Relaxed point defects in BaLa2Te4 (Pnma)

Each is one defect in a periodic cell, named by the atoms that it adds and removes. Nearby atoms may have rearranged, and its site needn't be the most stable one. Unless it was free, the lattice is the bulk crystal's, which may come from another functional.

One Te vacancy (Ba8La16Te31, charge +2), relaxed in r2SCAN:
55
Lattice="0 -9.4987 0 -13.3667 0 0 0 0 -16.917" pbc="T T T"
Te -11.333 -5.912 -16.834
Te -11.334 -1.225 -16.834
Te -7.49 -5.935 -15.428
Te -7.491 -1.188 -15.428
La -5.264 -8.316 -15.189
La -5.28 -3.565 -15.2
La -0.804 -5.9 -15.143
La -0.809 -1.213 -15.144
Ba -9.824 -8.317 -14.327
Ba -9.871 -3.57 -14.323
Te -3.615 -5.94 -13.72
Te -3.616 -1.193 -13.717
Te -13.278 -8.307 -13.269
Te -13.344 -3.556 -13.162
Te -6.594 -8.308 -12.094
Te -6.585 -3.559 -12.104
Te -10.297 -5.883 -11.738
Te -10.296 -1.244 -11.733
Ba -3.084 -3.573 -11.154
Ba -3.12 -8.322 -11.127
La -11.825 -8.308 -10.423
La -7.519 -5.932 -10.265
La -7.516 -1.181 -10.262
La -11.926 -3.562 -10.117
Te -0.678 -6.078 -9.728
Te -0.668 -1.031 -9.721
Te -4.629 -5.91 -8.603
Te -4.621 -1.222 -8.61
Te -8.793 -3.56 -8.291
Te -8.98 -8.309 -8.238
Te -12.609 -3.575 -6.967
La -5.894 -8.323 -6.67
La -1.642 -5.782 -6.716
La -5.956 -3.564 -6.656
La -1.631 -1.351 -6.713
Ba -10.175 -5.88 -5.724
Ba -10.179 -1.238 -5.725
Te -2.999 -8.316 -5.326
Te -3.178 -3.562 -5.143
Te -6.739 -5.964 -4.759
Te -6.739 -1.168 -4.752
Te -0.019 -6.025 -3.866
Te -0.015 -1.11 -3.865
Te -9.701 -8.313 -3.222
Te -9.69 -3.563 -3.193
Ba -3.518 -5.976 -2.61
Ba -3.521 -1.14 -2.613
La -12.571 -3.568 -1.927
La -12.52 -8.313 -1.833
La -8.083 -5.946 -1.662
La -8.083 -1.184 -1.661
Te -5.862 -8.318 -1.431
Te -5.857 -3.57 -1.446
Te -2.003 -8.304 -0.168
Te -2.003 -3.557 -0.224

One Te vacancy (Ba8La16Te31, charge +1, atomic moments summing to 0.3 μB), relaxed in r2SCAN:
55
Lattice="0 -9.4987 0 -13.3667 0 0 0 0 -16.917" pbc="T T T"
Te -11.324 -5.913 -16.81
Te -11.324 -1.227 -16.81
Te -7.498 -5.931 -15.438
Te -7.497 -1.187 -15.436
La -5.27 -8.31 -15.198
La -5.277 -3.562 -15.202
La -0.797 -5.917 -15.131
La -0.804 -1.196 -15.136
Ba -9.835 -8.319 -14.285
Ba -9.86 -3.568 -14.287
Te -3.622 -5.937 -13.72
Te -3.622 -1.186 -13.716
Te -13.278 -8.307 -13.234
Te -13.325 -3.553 -13.181
Te -6.6 -8.306 -12.103
Te -6.581 -3.557 -12.102
Te -10.299 -5.904 -11.697
Te -10.3 -1.214 -11.701
Ba -3.119 -8.316 -11.124
Ba -3.101 -3.569 -11.138
La -11.842 -8.304 -10.263
La -7.51 -5.925 -10.243
La -7.511 -1.185 -10.245
La -11.917 -3.557 -10.13
Te -0.709 -6.023 -9.81
Te -0.702 -1.087 -9.794
Te -4.622 -5.919 -8.609
Te -4.624 -1.209 -8.61
Te -8.94 -8.308 -8.25
Te -8.782 -3.559 -8.272
Te -12.598 -3.577 -6.993
La -1.566 -5.85 -6.76
La -1.557 -1.296 -6.76
La -5.893 -8.319 -6.682
La -5.922 -3.567 -6.644
Ba -10.217 -5.911 -5.758
Ba -10.224 -1.21 -5.759
Te -3.017 -8.317 -5.326
Te -3.114 -3.57 -5.183
Te -6.748 -5.965 -4.765
Te -6.752 -1.167 -4.765
Te -0.029 -6.019 -3.827
Te -0.031 -1.125 -3.827
Te -9.709 -8.316 -3.213
Te -9.704 -3.566 -3.209
Ba -3.528 -1.16 -2.655
Ba -3.528 -5.962 -2.648
La -12.57 -3.572 -1.914
La -12.527 -8.32 -1.814
La -8.089 -5.938 -1.679
La -8.092 -1.196 -1.677
Te -5.871 -8.322 -1.44
Te -5.861 -3.571 -1.448
Te -2.019 -8.304 -0.173
Te -2.01 -3.556 -0.205

One Ba vacancy (Ba7La16Te32, charge -2), relaxed in r2SCAN:
55
Lattice="0 -9.4987 0 -13.3667 0 0 0 0 -16.917" pbc="T T T"
Te -11.331 -5.87 -16.822
Te -11.327 -1.265 -16.826
Te -7.525 -5.881 -15.436
Te -7.531 -1.24 -15.428
La -5.285 -3.56 -15.3
La -5.468 -8.312 -15.139
La -0.773 -5.956 -15.131
La -0.765 -1.163 -15.134
Ba -9.863 -3.575 -14.203
Te -3.648 -5.941 -13.793
Te -3.642 -1.183 -13.799
Te -0.034 -8.312 -13.199
Te -13.322 -3.557 -13.233
Te -6.608 -3.558 -12.127
Te -6.546 -8.305 -12.037
Te -10.342 -5.919 -11.597
Te -10.337 -1.216 -11.595
Ba -3.136 -8.323 -11.188
Ba -3.163 -3.572 -11.207
La -11.957 -8.318 -10.274
La -7.526 -5.924 -10.248
La -7.523 -1.186 -10.248
La -11.944 -3.565 -10.137
Te -0.85 -5.914 -9.914
Te -0.851 -1.206 -9.916
Te -4.631 -5.924 -8.61
Te -4.627 -1.213 -8.613
Te -8.701 -8.307 -8.249
Te -8.701 -3.558 -8.218
Te -12.532 -8.314 -7.077
Te -12.538 -3.567 -6.974
La -1.402 -5.942 -6.77
La -1.404 -1.182 -6.773
La -5.851 -8.324 -6.68
La -5.847 -3.57 -6.639
Ba -10.196 -5.946 -5.778
Ba -10.198 -1.162 -5.778
Te -3.032 -8.309 -5.279
Te -3.01 -3.563 -5.248
Te -6.72 -5.966 -4.752
Te -6.727 -1.178 -4.75
Te -0.041 -6 -3.733
Te -0.047 -1.136 -3.734
Te -9.678 -8.312 -3.197
Te -9.699 -3.563 -3.224
Ba -3.508 -5.949 -2.678
Ba -3.509 -1.163 -2.68
La -12.558 -3.566 -1.857
La -12.482 -8.317 -1.752
La -8.105 -5.933 -1.639
La -8.108 -1.195 -1.633
Te -5.852 -3.565 -1.538
Te -5.862 -8.318 -1.417
Te -1.995 -8.304 -0.21
Te -2.042 -3.555 -0.196

One La vacancy (Ba8La15Te32, charge -3), relaxed in r2SCAN:
55
Lattice="0 -9.4987 0 -13.3667 0 0 0 0 -16.917" pbc="T T T"
Te -11.257 -5.846 -16.667
Te -11.256 -1.293 -16.668
Te -7.435 -5.953 -15.432
Te -7.438 -1.163 -15.432
La -5.16 -8.31 -15.286
La -5.249 -3.559 -15.252
La -0.755 -5.978 -15.239
La -0.754 -1.135 -15.234
Ba -9.889 -8.319 -14.348
Ba -9.87 -3.562 -14.299
Te -3.59 -5.902 -13.726
Te -3.591 -1.217 -13.724
Te -13.32 -8.303 -13.233
Te -0.004 -3.557 -13.248
Te -6.61 -8.304 -12.152
Te -6.633 -3.553 -12.158
Te -10.354 -5.956 -11.677
Te -10.355 -1.172 -11.685
Ba -3.17 -8.32 -11.169
Ba -3.16 -3.567 -11.156
La -7.53 -5.93 -10.267
La -7.531 -1.176 -10.267
La -11.982 -8.314 -10.173
La -12.001 -3.562 -10.229
Te -0.849 -5.942 -9.882
Te -0.847 -1.174 -9.88
Te -4.686 -5.947 -8.663
Te -4.684 -1.186 -8.665
Te -8.749 -8.306 -8.294
Te -8.752 -3.557 -8.316
Te -12.474 -3.564 -7.075
Te -12.513 -8.313 -7.016
La -5.889 -8.32 -6.667
La -5.918 -3.57 -6.691
La -1.325 -5.909 -6.634
La -1.323 -1.21 -6.635
Ba -10.266 -5.975 -5.627
Ba -10.264 -1.132 -5.628
Te -3.053 -8.306 -5.296
Te -3.106 -3.556 -5.319
Te -6.758 -5.942 -4.784
Te -6.755 -1.195 -4.785
Te -0.051 -5.909 -3.714
Te -0.055 -1.224 -3.71
Te -9.67 -3.562 -3.187
Te -9.854 -8.314 -3.016
Ba -3.453 -5.948 -2.675
Ba -3.446 -1.161 -2.672
La -12.517 -3.565 -1.837
La -8.158 -6 -1.664
La -8.159 -1.128 -1.664
Te -5.875 -8.316 -1.508
Te -5.859 -3.566 -1.48
Te -2.043 -3.551 -0.178
Te -2.218 -8.304 -0.074

One La vacancy (Ba8La15Te32, charge -2, atomic moments summing to 0.6 μB), loosely relaxed in r2SCAN:
55
Lattice="0 -9.4987 0 -13.3667 0 0 0 0 -16.917" pbc="T T T"
Te -11.237 -5.894 -16.646
Te -11.233 -1.248 -16.648
Te -7.427 -5.951 -15.434
Te -7.432 -1.164 -15.429
La -5.162 -8.311 -15.292
La -0.772 -5.989 -15.219
La -5.247 -3.559 -15.242
La -0.769 -1.126 -15.221
Ba -9.843 -8.319 -14.302
Ba -9.841 -3.567 -14.279
Te -3.596 -5.911 -13.728
Te -3.592 -1.21 -13.728
Te -13.354 -3.556 -13.264
Te -13.303 -8.304 -13.226
Te -6.606 -8.303 -12.138
Te -6.622 -3.553 -12.131
Te -10.328 -5.963 -11.649
Te -10.331 -1.159 -11.649
Ba -3.174 -8.318 -11.189
Ba -3.16 -3.568 -11.178
La -11.993 -3.562 -10.266
La -11.974 -8.309 -10.152
La -7.509 -5.936 -10.246
La -7.51 -1.169 -10.245
Te -0.843 -5.949 -9.943
Te -0.842 -1.162 -9.946
Te -4.648 -5.947 -8.626
Te -4.648 -1.181 -8.629
Te -8.731 -8.303 -8.262
Te -8.758 -3.558 -8.303
Te -12.53 -3.561 -7.141
Te -12.576 -8.315 -6.972
La -1.421 -5.905 -6.766
La -1.419 -1.215 -6.775
La -5.941 -3.568 -6.671
La -5.856 -8.318 -6.632
Ba -10.247 -5.958 -5.676
Ba -10.242 -1.148 -5.674
Te -3.126 -3.553 -5.333
Te -2.99 -8.311 -5.236
Te -6.751 -5.944 -4.764
Te -6.753 -1.187 -4.768
Te -0.073 -5.589 -3.8
Te -0.071 -1.541 -3.795
Te -9.662 -3.566 -3.188
Te -9.921 -8.314 -3.066
Ba -3.499 -5.927 -2.651
Ba -3.494 -1.188 -2.644
La -8.182 -6.014 -1.66
La -8.178 -1.119 -1.661
La -12.389 -3.572 -1.621
Te -5.897 -8.317 -1.506
Te -5.886 -3.568 -1.464
Te -2.028 -3.555 -0.176
Te -2.213 -8.305 -0.105

One interstitial Te atom (Ba8La16Te33, charge -2), relaxed in r2SCAN:
57
Lattice="0 -9.4987 0 -13.3667 0 0 0 0 -16.917" pbc="T T T"
Te -11.566 -6.164 -16.485
Te -11.559 -0.964 -16.478
Te -7.533 -6.281 -15.48
Te -7.527 -0.835 -15.484
La -5.144 -8.309 -15.343
La -5.922 -3.562 -15.279
La -0.991 -5.901 -15.093
La -0.988 -1.23 -15.089
Ba -9.974 -8.318 -14.171
Ba -10.083 -3.576 -13.97
Te -3.852 -5.81 -13.794
Te -3.856 -1.325 -13.793
Te -0.198 -8.307 -13.121
Te -0.13 -3.57 -13.092
Te -6.888 -3.556 -12.156
Te -6.688 -8.31 -12.117
Te -10.466 -5.988 -11.513
Te -10.466 -1.149 -11.511
Ba -3.274 -8.324 -11.245
Ba -3.287 -3.575 -11.203
La -12.185 -8.313 -10.155
La -7.573 -5.963 -10.239
La -7.571 -1.15 -10.238
La -12.085 -3.57 -10.098
Te -0.951 -5.908 -9.801
Te -0.95 -1.214 -9.809
Te -4.689 -5.914 -8.741
Te -4.689 -1.224 -8.741
Te -8.675 -3.555 -8.275
Te -8.623 -8.308 -8.222
Te -12.426 -8.312 -6.979
Te -12.395 -3.563 -6.951
La -5.686 -8.319 -6.765
La -5.801 -3.57 -6.719
La -1.194 -5.915 -6.606
La -1.195 -1.202 -6.611
Ba -10.047 -5.987 -5.799
Ba -10.043 -1.112 -5.796
Te -2.873 -8.305 -5.277
Te -2.943 -3.558 -5.317
Te -6.537 -5.993 -4.862
Te -6.526 -1.143 -4.861
Te -13.168 -5.84 -3.618
Te -9.449 -3.555 -3.604
Te -13.169 -1.289 -3.623
Te -9.601 -8.308 -3.12
Ba -3.245 -5.914 -2.657
Ba -3.248 -1.19 -2.662
La -12.479 -8.315 -1.752
La -7.818 -5.88 -1.827
La -7.81 -1.237 -1.835
Te -5.631 -8.296 -1.601
La -11.933 -3.562 -1.556
Te -5.471 -3.559 -1.546
Te -1.663 -3.562 -0.31
Te -2.027 -8.321 -0.151
Te -9.027 -3.556 -0.151

One interstitial Te atom (Ba8La16Te33, charge -1, atomic moments summing to 0.6 μB), relaxed in r2SCAN:
57
Lattice="0 -9.4987 0 -13.3667 0 0 0 0 -16.917" pbc="T T T"
Te -11.546 -6.15 -16.535
Te -11.6 -0.927 -16.504
Te -7.472 -6.025 -15.474
Te -7.484 -1.12 -15.499
La -5.243 -8.316 -15.277
La -5.333 -3.574 -15.246
La -0.92 -5.942 -15.027
La -0.943 -1.183 -15.002
Ba -9.889 -8.324 -14.219
Ba -9.899 -3.59 -14.062
Te -3.755 -5.927 -13.673
Te -3.779 -1.22 -13.665
Te -0.079 -8.303 -13.077
Te -0.016 -3.568 -13.112
Te -6.674 -8.323 -12.171
Te -6.704 -3.574 -12.178
Te -10.39 -5.979 -11.577
Te -10.383 -1.171 -11.584
Ba -3.17 -8.333 -11.152
Ba -3.165 -3.581 -11.144
La -7.519 -5.952 -10.286
La -7.514 -1.189 -10.283
La -12.034 -8.324 -10.117
La -11.985 -3.57 -10.102
Te -0.844 -5.922 -9.81
Te -0.848 -1.21 -9.827
Te -4.645 -5.943 -8.705
Te -4.64 -1.209 -8.703
Te -8.654 -8.318 -8.292
Te -8.688 -3.571 -8.306
Te -12.473 -8.316 -6.943
Te -12.432 -3.561 -6.943
La -5.741 -8.32 -6.75
La -5.802 -3.586 -6.742
La -1.275 -1.204 -6.663
La -1.265 -5.913 -6.646
Ba -10.098 -6.002 -5.829
Ba -10.104 -1.113 -5.815
Te -2.939 -8.305 -5.273
Te -2.987 -3.553 -5.299
Te -6.601 -5.972 -4.858
Te -6.598 -1.177 -4.888
Te -13.294 -5.831 -3.612
Te -13.292 -1.273 -3.622
Te -9.617 -3.575 -3.524
Te -9.675 -8.303 -3.145
Ba -3.334 -5.916 -2.659
Ba -3.332 -1.179 -2.656
La -7.821 -1.173 -1.893
La -12.564 -8.301 -1.757
La -7.882 -5.904 -1.824
Te -5.597 -3.563 -1.552
La -12.268 -3.534 -1.567
Te -5.691 -8.283 -1.535
Te -9.273 -3.464 -0.473
Te -2.085 -8.315 -0.1
Te -1.932 -3.557 -0.121

One interstitial Ba atom (Ba9La16Te32, charge +2), loosely relaxed in r2SCAN:
57
Lattice="0 -9.4987 0 -13.3667 0 0 0 0 -16.917" pbc="T T T"
Ba -4.137 -1.192 -16.854
Te -11.305 -5.932 -16.808
Te -11.222 -1.194 -16.789
Te -7.694 -5.94 -15.403
Te -7.481 -1.187 -15.421
La -0.757 -5.934 -15.153
La -0.593 -1.186 -15.016
La -5.526 -8.119 -14.893
La -5.533 -3.754 -14.887
Ba -9.926 -8.349 -14.201
Ba -9.933 -3.549 -14.204
Te -3.605 -5.936 -13.666
Te -3.601 -1.193 -13.66
Te -13.32 -8.252 -13.193
Te -13.321 -3.611 -13.189
Te -6.703 -8.327 -12.026
Te -6.705 -3.545 -12.025
Te -10.343 -5.941 -11.658
Te -10.349 -1.192 -11.645
Ba -3.185 -8.321 -11.048
Ba -3.185 -3.571 -11.045
La -7.59 -5.936 -10.161
La -11.954 -8.306 -10.143
La -11.953 -3.574 -10.14
La -7.592 -1.186 -10.134
Te -0.814 -5.935 -9.976
Te -0.809 -1.185 -9.991
Te -4.693 -5.944 -8.66
Te -4.678 -1.194 -8.629
Te -8.784 -8.305 -8.244
Te -8.778 -3.569 -8.238
Te -12.522 -8.325 -7.012
Te -12.523 -3.555 -7.008
La -1.315 -5.937 -6.859
La -1.349 -1.186 -6.879
La -5.895 -8.294 -6.686
La -5.889 -3.595 -6.681
Ba -10.212 -5.933 -5.773
Ba -10.23 -1.183 -5.782
Te -3.011 -8.237 -5.449
Te -3.005 -3.629 -5.441
Te -6.731 -1.193 -4.773
Te -6.697 -5.944 -4.728
Te -0.062 -1.181 -3.762
Te -0.028 -5.943 -3.746
Ba -3.573 -1.179 -3.317
Te -9.638 -8.327 -3.232
Te -9.641 -3.558 -3.232
Ba -3.475 -5.938 -2.739
La -12.473 -8.312 -1.887
La -12.481 -3.557 -1.898
La -8.137 -5.944 -1.713
La -8.132 -1.191 -1.689
Te -5.836 -8.251 -1.384
Te -5.846 -3.637 -1.378
Te -1.857 -8.293 -0.206
Te -1.858 -3.581 -0.21

One interstitial Ba atom (Ba9La16Te32, charge +1, atomic moments summing to 0.4 μB), relaxed in r2SCAN:
57
Lattice="0 -9.4987 0 -13.3667 0 0 0 0 -16.917" pbc="T T T"
Ba -4.121 -1.195 -16.862
Te -11.301 -5.926 -16.797
Te -11.224 -1.196 -16.791
Te -7.715 -5.947 -15.374
Te -7.474 -1.186 -15.401
La -0.758 -5.928 -15.162
La -0.622 -1.182 -15.056
La -5.523 -8.115 -14.92
La -5.537 -3.766 -14.915
Ba -9.938 -8.351 -14.207
Ba -9.943 -3.549 -14.208
Te -3.601 -5.938 -13.673
Te -3.616 -1.192 -13.661
Te -13.321 -8.255 -13.196
Te -13.324 -3.596 -13.187
Te -6.704 -8.308 -12.029
Te -6.705 -3.563 -12.021
Te -10.352 -5.944 -11.649
Te -10.353 -1.199 -11.636
Ba -3.19 -8.326 -11.069
Ba -3.188 -3.572 -11.069
La -7.605 -5.938 -10.151
La -11.96 -8.311 -10.15
La -11.959 -3.581 -10.143
La -7.587 -1.183 -10.148
Te -0.828 -5.94 -9.973
Te -0.82 -1.189 -9.989
Te -4.694 -5.942 -8.667
Te -4.677 -1.198 -8.637
Te -8.783 -8.313 -8.231
Te -8.778 -3.561 -8.233
Te -12.522 -8.322 -7.015
Te -12.522 -3.555 -7.007
La -1.318 -5.936 -6.853
La -1.35 -1.187 -6.873
La -5.889 -8.294 -6.695
La -5.888 -3.598 -6.687
Ba -10.21 -5.93 -5.753
Ba -10.234 -1.18 -5.761
Te -3.01 -8.239 -5.442
Te -3.006 -3.629 -5.434
Te -6.732 -1.191 -4.788
Te -6.695 -5.947 -4.739
Te -0.07 -1.179 -3.758
Te -0.023 -5.947 -3.746
Ba -3.609 -1.183 -3.308
Te -9.634 -8.319 -3.232
Te -9.631 -3.555 -3.238
Ba -3.458 -5.932 -2.71
La -12.457 -8.313 -1.876
La -12.459 -3.556 -1.895
La -8.117 -5.94 -1.692
La -8.1 -1.189 -1.672
Te -5.829 -8.249 -1.38
Te -5.835 -3.645 -1.373
Te -1.852 -8.277 -0.212
Te -1.838 -3.581 -0.221

One interstitial La atom (Ba8La17Te32, charge +3), loosely relaxed in r2SCAN:
57
Lattice="0 -9.4987 0 -13.3667 0 0 0 0 -16.917" pbc="T T T"
Te -11.374 -5.931 -16.782
Te -11.203 -1.193 -16.775
La -4.22 -1.19 -16.765
Te -7.745 -5.94 -15.44
Te -7.418 -1.188 -15.422
La -0.831 -5.929 -15.195
La -0.55 -1.184 -14.993
La -5.572 -8.067 -14.809
La -5.581 -3.804 -14.799
Ba -9.957 -8.343 -14.179
Ba -9.969 -3.556 -14.182
Te -3.615 -1.194 -13.747
Te -3.613 -5.936 -13.611
Te 0 -8.198 -13.209
Te -0.005 -3.659 -13.203
Te -6.736 -8.347 -11.989
Te -6.737 -3.532 -11.975
Te -10.353 -5.94 -11.638
Te -10.39 -1.195 -11.643
Ba -3.224 -8.326 -10.998
Ba -3.226 -3.568 -10.994
La -11.99 -8.301 -10.14
La -7.611 -5.95 -10.108
La -11.996 -3.584 -10.131
La -7.651 -1.184 -10.077
Te -0.85 -5.939 -9.969
Te -0.841 -1.184 -10.007
Te -4.71 -5.942 -8.617
Te -4.712 -1.194 -8.6
Te -8.795 -8.302 -8.19
Te -8.785 -3.577 -8.201
Te -12.542 -8.325 -7.008
Te -12.544 -3.559 -6.999
La -1.336 -5.939 -6.852
La -1.362 -1.188 -6.879
La -5.896 -8.307 -6.642
La -5.894 -3.582 -6.639
Ba -10.238 -5.933 -5.76
Ba -10.237 -1.182 -5.764
Te -3.006 -8.247 -5.421
Te -3.003 -3.623 -5.42
Te -6.67 -5.945 -4.664
Te -6.723 -1.193 -4.714
Te -0.012 -1.18 -3.765
Te -0.049 -5.941 -3.709
Te -9.637 -8.306 -3.19
Te -9.643 -3.574 -3.195
Ba -3.487 -1.182 -3.25
Ba -3.485 -5.932 -2.761
La -12.486 -8.312 -1.867
La -12.491 -3.55 -1.879
La -8.093 -5.936 -1.739
La -8.147 -1.194 -1.679
Te -5.768 -8.339 -1.313
Te -5.758 -3.553 -1.31
Te -1.962 -8.441 -0.21
Te -1.953 -3.425 -0.218

One interstitial La atom (Ba8La17Te32, charge +2, atomic moments summing to 0.5 μB), relaxed in r2SCAN:
57
Lattice="0 -9.4987 0 -13.3667 0 0 0 0 -16.917" pbc="T T T"
Te -11.364 -5.932 -16.771
Te -11.236 -1.196 -16.76
La -4.286 -1.25 -16.806
Te -7.415 -1.171 -15.455
Te -7.74 -5.932 -15.43
La -0.826 -5.94 -15.177
La -0.617 -1.174 -15.005
La -5.49 -3.765 -14.858
La -5.552 -8.061 -14.842
Ba -9.95 -8.341 -14.196
Ba -9.946 -3.551 -14.187
Te -3.634 -1.165 -13.743
Te -3.585 -5.961 -13.597
Te -13.341 -8.223 -13.202
Te -13.355 -3.635 -13.206
Te -6.732 -8.337 -11.991
Te -6.736 -3.538 -11.984
Te -10.358 -5.942 -11.63
Te -10.377 -1.193 -11.628
Ba -3.213 -8.327 -11.013
Ba -3.228 -3.565 -11.027
La -11.987 -8.3 -10.14
La -7.598 -5.928 -10.122
La -11.99 -3.582 -10.141
La -7.621 -1.196 -10.091
Te -0.848 -5.935 -9.963
Te -0.837 -1.188 -9.992
Te -4.693 -5.941 -8.62
Te -4.686 -1.195 -8.601
Te -8.788 -8.301 -8.195
Te -8.785 -3.575 -8.184
Te -12.539 -8.323 -7.002
Te -12.536 -3.56 -7.001
La -1.37 -1.189 -6.868
La -1.347 -5.934 -6.841
La -5.891 -8.306 -6.651
La -5.886 -3.585 -6.639
Ba -10.217 -5.934 -5.751
Ba -10.218 -1.181 -5.761
Te -3.004 -8.247 -5.408
Te -3.002 -3.613 -5.392
Te -6.691 -5.95 -4.685
Te -6.718 -1.188 -4.717
Te -0.015 -1.184 -3.761
Te -0.041 -5.944 -3.716
Te -9.661 -8.309 -3.186
Te -9.662 -3.574 -3.189
Ba -3.482 -1.15 -3.211
Ba -3.478 -5.935 -2.73
La -12.506 -3.557 -1.855
La -12.506 -8.312 -1.838
La -8.103 -5.946 -1.707
La -8.162 -1.189 -1.684
Te -5.834 -3.575 -1.355
Te -5.806 -8.336 -1.325
Te -1.963 -8.42 -0.197
Te -1.965 -3.485 -0.203

Te in place of one Ba atom (Ba7La16Te33, charge +2), loosely relaxed in r2SCAN:
56
Lattice="0 -9.4987 0 -13.3667 0 0 0 0 -16.917" pbc="T T T"
Te -11.3 -5.924 -16.857
Te -11.308 -1.228 -16.859
Te -7.396 -5.968 -15.587
Te -7.427 -1.095 -15.546
La -4.956 -8.299 -15.421
La -0.702 -5.962 -15.11
La -0.708 -1.161 -15.115
La -4.943 -3.549 -14.923
Ba -9.891 -3.564 -14.295
Te -8.53 -8.293 -14.097
Te -3.545 -6.026 -13.649
Te -3.548 -1.081 -13.649
Te -13.305 -8.314 -13.224
Te -13.291 -3.559 -13.242
Te -6.588 -8.312 -12.183
Te -6.591 -3.56 -12.141
Te -10.269 -5.96 -11.751
Te -10.271 -1.179 -11.731
Ba -2.926 -8.314 -11.065
Ba -3.113 -3.574 -11.01
La -11.899 -8.32 -10.252
La -7.589 -5.851 -10.169
La -11.9 -3.57 -10.183
La -7.588 -1.272 -10.166
Te -0.755 -5.905 -9.924
Te -0.761 -1.226 -9.928
Te -4.688 -5.994 -8.644
Te -4.686 -1.145 -8.64
Te -8.739 -8.314 -8.317
Te -8.785 -3.563 -8.256
Te -12.589 -8.321 -7.078
Te -12.612 -3.572 -7.032
La -1.443 -5.959 -6.783
La -1.445 -1.176 -6.784
La -5.922 -8.324 -6.584
La -5.868 -3.568 -6.641
Ba -10.313 -5.918 -5.863
Ba -10.312 -1.204 -5.866
Te -3.092 -8.312 -5.256
Te -3.073 -3.567 -5.258
Te -6.797 -5.879 -4.7
Te -6.791 -1.258 -4.684
Te -0.163 -5.974 -3.716
Te -0.165 -1.173 -3.717
Te -9.868 -8.324 -3.365
Te -9.827 -3.564 -3.294
Ba -3.641 -5.929 -2.697
Ba -3.632 -1.188 -2.704
La -12.65 -3.573 -1.865
La -12.62 -8.321 -1.825
La -8.39 -6.012 -1.802
La -8.391 -1.126 -1.78
Te -6.009 -8.324 -1.497
Te -6.351 -3.587 -0.853
Te -2.1 -8.306 -0.182
Te -2.178 -3.558 -0.131

Te in place of one Ba atom (Ba7La16Te33, charge -2), loosely relaxed in r2SCAN:
56
Lattice="0 -9.4987 0 -13.3667 0 0 0 0 -16.917" pbc="T T T"
Te -7.455 -5.916 -15.426
Te -7.514 -1.265 -15.406
La -5.263 -3.573 -15.27
La -0.805 -5.901 -15.16
La -0.681 -1.156 -15.202
La -5.414 -8.352 -15.134
Te -11.567 -7.532 -15.056
Ba -9.821 -3.633 -14.174
Te -3.566 -1.199 -13.792
Te -3.615 -5.978 -13.724
Te -13.298 -3.544 -13.235
Te -0.145 -8.472 -13.012
Te -6.565 -3.586 -12.104
Te -6.56 -8.339 -12.025
Te -10.327 -1.258 -11.563
Te -10.341 -5.937 -11.524
Ba -3.121 -3.582 -11.192
Ba -3.197 -8.356 -11.098
La -11.886 -8.35 -10.17
La -7.503 -5.944 -10.229
La -7.505 -1.229 -10.23
La -11.96 -3.589 -10.106
Te -0.838 -5.955 -9.877
Te -0.832 -1.208 -9.859
Te -4.615 -5.934 -8.588
Te -4.612 -1.248 -8.584
Te -8.695 -8.333 -8.241
Te -8.652 -3.586 -8.184
Te -12.502 -8.324 -7.027
Te -12.51 -3.582 -6.915
La -5.836 -8.348 -6.676
La -1.367 -5.962 -6.725
La -1.368 -1.19 -6.718
La -5.807 -3.588 -6.598
Ba -10.154 -5.978 -5.754
Ba -10.15 -1.165 -5.765
Te -3.031 -8.321 -5.281
Te -2.957 -3.572 -5.188
Te -6.664 -5.995 -4.742
Te -6.675 -1.186 -4.73
Te -0.03 -6.154 -3.693
Te -0.021 -0.935 -3.717
Te -9.668 -3.566 -3.304
Te -9.65 -8.343 -3.157
Ba -3.495 -5.985 -2.655
Ba -3.499 -1.144 -2.663
La -12.664 -3.506 -2.164
La -8.022 -5.934 -1.667
La -8.104 -1.236 -1.617
La -12.344 -8.274 -1.489
Te -5.806 -3.562 -1.518
Te -5.856 -8.356 -1.409
Te -11.019 -5.547 -0.261
Te -2.029 -8.306 -0.206
Te -1.996 -3.556 -0.229
Te -11.297 -1.528 -0.024

Te in place of one Ba atom (Ba7La16Te33, charge -4), loosely relaxed in r2SCAN:
56
Lattice="0 -9.4987 0 -13.3667 0 0 0 0 -16.917" pbc="T T T"
Te -11.609 -5.583 -16.662
Te -11.621 -1.538 -16.664
Te -9.206 -8.306 -16.65
Te -7.546 -5.491 -15.401
La -5.103 -3.566 -15.384
Te -7.543 -1.63 -15.395
La -6.255 -8.306 -15.086
La -0.938 -5.994 -15.114
La -0.95 -1.151 -15.117
Ba -10.067 -3.569 -14.144
Te -3.835 -6.074 -13.831
Te -3.848 -1.057 -13.839
Te -0.132 -8.326 -13.154
Te -0.192 -3.562 -13.141
Te -6.657 -3.563 -11.994
Te -6.715 -8.308 -11.895
Te -10.419 -5.894 -11.478
Te -10.418 -1.25 -11.473
Ba -3.271 -3.58 -11.251
Ba -3.256 -8.327 -11.221
La -12.076 -8.324 -10.281
La -12.153 -3.57 -10.161
La -7.584 -5.888 -10.121
La -7.579 -1.232 -10.124
Te -0.973 -5.943 -9.84
Te -0.975 -1.184 -9.84
Te -4.652 -5.929 -8.591
Te -4.65 -1.21 -8.587
Te -8.671 -8.309 -8.153
Te -8.626 -3.56 -8.057
Te -12.465 -8.31 -7.081
Te -12.506 -3.57 -6.974
La -1.298 -1.157 -6.651
La -5.81 -8.32 -6.644
La -1.303 -5.966 -6.65
La -5.739 -3.573 -6.577
Ba -10.145 -5.898 -5.744
Ba -10.147 -1.212 -5.749
Te -2.984 -8.312 -5.249
Te -2.887 -3.558 -5.174
Te -6.602 -5.952 -4.726
Te -6.601 -1.183 -4.729
Te -13.261 -6.14 -3.682
Te -13.266 -0.985 -3.68
Te -9.538 -8.31 -3.47
Te -9.658 -3.561 -3.153
Ba -3.379 -5.966 -2.603
Ba -3.378 -1.141 -2.609
La -12.622 -3.565 -1.962
La -8.001 -6.026 -1.631
Te -5.756 -3.544 -1.597
La -8.005 -1.093 -1.624
La -11.972 -8.314 -1.431
Te -5.6 -8.308 -1.353
Te -1.704 -8.317 -0.314
Te -2.093 -3.59 -0.185
